Relaxed structures: In0.1875Al0.25Ga0.5625As/Al0.1875Ga0.8125As0.125P0.875 on GaAs(001)

Each layer is strained to the substrate's lattice, and an alloy is one quasirandom cell.

A superlattice of the two layers (Al11As28Ga32In5P20), relaxed in r2SCAN:
96
Lattice="7.9917 0 0 0 7.9917 0 0 0 33.3343" pbc="T T T"
In 7.963 0.009 0.731
Ga 4.002 4.015 0.732
Ga 7.98 3.979 0.72
Al 4.018 7.96 0.759
As 2.004 3.92 2.105
As 2.086 0.093 2.206
As 5.98 4.002 2.176
As 5.899 7.979 2.306
Ga 2.04 2.04 3.647
Al 5.966 2.032 3.643
In 2.024 5.968 3.672
Al 5.964 5.954 3.666
As 0.005 2.094 5.009
As 4.004 2.014 5.125
As 7.892 5.896 5.119
As 4.091 5.992 5.218
Ga 4.009 0.026 6.591
In 7.979 0.027 6.575
Ga 4.008 3.981 6.576
Ga 7.982 3.969 6.575
As 2.013 3.992 7.981
As 5.982 3.985 7.998
As 2.087 0.002 8.089
As 5.903 0.01 8.111
Ga 5.961 2.035 9.444
Ga 2.037 2.033 9.451
Ga 2.037 5.958 9.452
Al 5.962 5.959 9.45
As 7.98 2.081 10.787
As 7.99 5.902 10.808
As 4.014 2.012 10.905
As 4.003 5.98 10.928
Al 4.013 0.016 12.329
In 7.968 0.009 12.325
Ga 4.012 3.981 12.337
Ga 7.969 3.977 12.302
As 1.988 3.908 13.685
As 2.093 0.105 13.789
As 5.995 3.994 13.788
As 5.89 7.988 13.883
Ga 2.013 2.042 15.243
In 2.016 5.967 15.236
Al 5.984 2.018 15.25
Al 5.974 5.97 15.253
As 0.007 2.009 16.655
As 3.993 2.033 16.688
As 7.902 5.988 16.724
As 4.082 5.969 16.778
Al 0.035 0.009 18.075
Ga 3.962 0.023 18.104
Ga 7.982 3.99 18.117
Ga 4.004 3.979 18.172
P 1.979 4 19.443
P 1.986 7.989 19.432
As 6.007 0.017 19.457
P 6.011 3.984 19.472
Ga 1.951 2.004 20.751
Ga 6.043 2.045 20.815
Ga 1.992 5.989 20.774
Ga 6 5.951 20.811
P 0.014 2.003 22.138
As 3.982 2.002 22.128
P 0.007 5.988 22.119
P 3.988 5.987 22.109
Ga 0.008 4.002 23.441
Al 0.002 7.985 23.434
Ga 3.987 4.042 23.468
Al 3.994 7.943 23.466
P 1.993 4.005 24.761
P 5.997 4.004 24.761
P 1.99 7.981 24.752
P 6.001 7.982 24.752
Ga 1.997 2.004 26.056
Ga 5.993 1.997 26.069
Ga 1.99 5.987 26.069
Ga 6.001 5.994 26.082
P 0.008 2.004 27.385
P 3.986 1.996 27.376
P 0.01 5.986 27.385
P 3.985 5.994 27.375
Ga 0.005 4.003 28.701
Ga 3.989 3.997 28.682
Al 0.047 7.982 28.674
Ga 3.948 7.989 28.689
P 2.009 4.002 30.008
P 5.981 4.01 29.989
P 1.989 7.98 30.043
As 6.003 7.974 30.025
Ga 1.971 2.017 31.322
Ga 6.023 2.059 31.317
Ga 5.978 5.928 31.391
Ga 2.011 5.969 31.367
P 7.979 2.096 32.63
As 4.011 1.992 32.7
P 0.002 5.89 32.664
P 3.99 5.986 32.735
